Relaxed surfaces of Si3N4 (P63/m)

Miller indices refer to the conventional cell with roughly a = 7.6 Å, c = 2.9 Å. A slab's termination, or an adsorbate's site, needn't be the most stable one. Unless it was free, the lattice is the bulk crystal's, which may come from another functional.

A (11-20) slab (24 N and 18 Si atoms), relaxed in r2SCAN:
42
Lattice="2.9057 0 0 0 13.1733 0 0 0 25.1284" pbc="T T F"
N 0.726 8.045 7.106
Si 0.726 6.468 7.249
N 2.179 5.477 7.272
Si 0.726 9.446 8.032
N 2.179 10.488 7.979
N 2.179 2.303 8.279
Si 2.179 4.093 8.439
N 0.726 12.941 8.915
Si 0.726 1.546 8.975
Si 2.179 11.902 9.086
N 0.726 4.425 9.304
N 0.726 8.865 9.709
Si 2.179 9.308 10.507
N 2.179 11.074 10.62
N 0.726 2.088 10.661
Si 0.726 3.79 10.943
N 2.179 4.342 11.707
Si 0.726 1.12 12.079
N 2.179 8.603 12.085
N 2.179 0.203 12.16
Si 2.179 11.647 12.23
Si 0.726 8.113 12.898
Si 2.179 5.467 13.049
N 0.726 6.384 12.969
N 0.726 11.157 13.043
N 0.726 2.245 13.422
Si 2.179 2.797 14.185
N 2.179 4.499 14.468
N 0.726 8.686 14.509
Si 0.726 10.452 14.621
N 2.179 10.894 15.42
N 2.179 2.161 15.825
Si 0.726 7.858 16.042
Si 2.179 5.041 16.153
N 2.179 6.819 16.214
Si 0.726 2.493 16.689
N 0.726 4.284 16.849
N 0.726 9.272 17.15
Si 2.179 10.314 17.097
Si 2.179 0.118 17.88
N 0.726 1.11 17.857
N 2.179 11.715 18.022

A (11-20) slab (24 N and 18 Si atoms), relaxed in r2SCAN with the first 16 atoms held:
42
Lattice="2.9057 0 0 0 13.1733 0 0 0 26.1811" pbc="T T F"
Si 2.179 5.068 10.879
Si 0.726 1.519 11.499
N 0.726 4.617 11.715
Si 2.179 12.018 11.709
N 0.726 12.967 11.681
N 0.726 8.762 12.072
Si 2.179 9.261 12.881
N 0.726 2.196 13.091
N 2.179 10.978 13.091
Si 0.726 3.912 13.3
N 2.179 4.411 14.109
N 2.179 0.206 14.5
Si 0.726 1.156 14.472
N 2.179 8.556 14.466
Si 2.179 11.654 14.682
Si 0.726 8.106 15.302
N 2.179 8.672 6.856
Si 0.726 8.213 7.398
N 0.726 6.361 7.72
Si 2.179 5.631 8.199
N 0.726 2.234 8.298
Si 2.179 2.54 8.974
N 2.179 4.435 9.314
N 0.726 8.692 9.272
Si 0.726 10.193 9.873
N 2.179 10.987 10.262
N 2.179 1.98 10.727
N 2.179 6.79 10.7
Si 0.726 7.7 10.658
Si 2.179 5.473 15.524
N 0.726 6.384 15.481
N 0.726 11.193 15.454
N 0.726 2.186 15.919
Si 2.179 2.98 16.308
N 2.179 4.481 16.909
N 0.726 8.738 16.867
Si 0.726 10.633 17.207
N 2.179 10.94 17.883
Si 0.726 7.542 17.982
N 2.179 6.812 18.461
Si 2.179 4.96 18.783
N 0.726 4.501 19.325

A (21-30) slab (40 N and 30 Si atoms), relaxed in r2SCAN:
70
Lattice="2.9057 0 0 0 20.1225 0 0 0 25.3378" pbc="T T F"
N 2.179 12.706 6.712
Si 0.726 13.694 6.792
N 0.726 15.264 6.817
N 0.726 2.635 6.956
N 2.179 9.545 7.162
N 0.726 6.979 7.558
Si 2.179 2.756 7.665
Si 0.726 8.743 7.729
Si 2.179 11.255 7.703
Si 2.179 6.161 8.109
Si 0.726 16.33 8.106
N 2.179 17.312 8.298
N 2.179 4.549 8.478
N 0.726 11.379 8.625
N 2.179 1.779 9.261
N 0.726 8.843 9.466
N 0.726 15.301 9.588
Si 2.179 18.426 9.681
N 0.726 19.427 9.74
Si 0.726 1.087 9.871
N 2.179 6.545 10.091
Si 0.726 10.44 10.115
Si 2.179 4.651 10.155
Si 0.726 7.506 10.508
Si 2.179 15.563 10.485
N 0.726 4.201 10.973
N 2.179 10.719 10.969
N 2.179 17.243 10.977
N 0.726 1.46 11.658
N 2.179 14.563 11.91
N 0.726 8.068 12.126
Si 0.726 3.049 12.281
Si 2.179 11.374 12.599
Si 2.179 17.604 12.636
N 2.179 19.345 12.641
Si 0.726 0.125 12.738
N 0.726 12.276 12.697
Si 0.726 14.018 12.702
Si 2.179 8.45 13.057
N 2.179 3.431 13.211
N 0.726 17.058 13.428
N 2.179 10.038 13.68
N 0.726 0.78 14.369
N 2.179 7.298 14.365
N 0.726 14.378 14.36
Si 2.179 3.992 14.83
Si 0.726 16.058 14.853
Si 2.179 1.058 15.223
N 0.726 4.954 15.246
Si 0.726 6.847 15.183
Si 2.179 10.411 15.467
N 2.179 12.194 15.597
Si 0.726 13.195 15.657
N 2.179 16.32 15.75
N 2.179 2.655 15.872
N 0.726 9.72 16.077
N 2.179 0.12 16.713
N 0.726 6.949 16.859
N 0.726 14.309 17.04
Si 0.726 5.337 17.228
Si 2.179 15.291 17.232
Si 0.726 0.243 17.635
Si 2.179 2.756 17.608
Si 0.726 8.743 17.673
N 2.179 4.519 17.78
N 0.726 1.954 18.175
N 2.179 8.864 18.382
N 2.179 16.357 18.521
Si 2.179 17.927 18.546
N 0.726 18.915 18.626

A (10-10) slab (16 N and 12 Si atoms), relaxed in r2SCAN with the first 8 atoms held:
28
Lattice="2.9057 0 0 0 7.6056 0 0 0 26.5301" pbc="T T F"
Si 0.726 7.396 11.928
N 2.179 3.803 12.407
N 2.179 6.587 12.427
N 0.726 1.375 12.632
Si 2.179 2.211 13.083
Si 2.179 5.185 13.447
N 0.726 5.212 14.396
N 2.179 2.393 14.808
Si 2.179 0.268 7.289
N 0.726 1.134 7.793
N 2.179 6.38 8.223
Si 0.726 6.241 9.176
Si 0.726 1.573 9.521
N 2.179 2.443 9.907
N 0.726 4.815 10.144
N 0.726 0.008 10.237
Si 2.179 4.011 10.681
Si 0.726 2.422 15.77
Si 0.726 5.415 16.135
N 0.726 3.817 16.723
N 2.179 6.106 16.76
N 0.726 1.232 17.029
Si 2.179 1.224 18.025
Si 0.726 3.606 18.462
Si 2.179 6.082 18.594
N 2.179 2.782 18.84
N 0.726 5.228 19.013
N 2.179 0.032 19.2
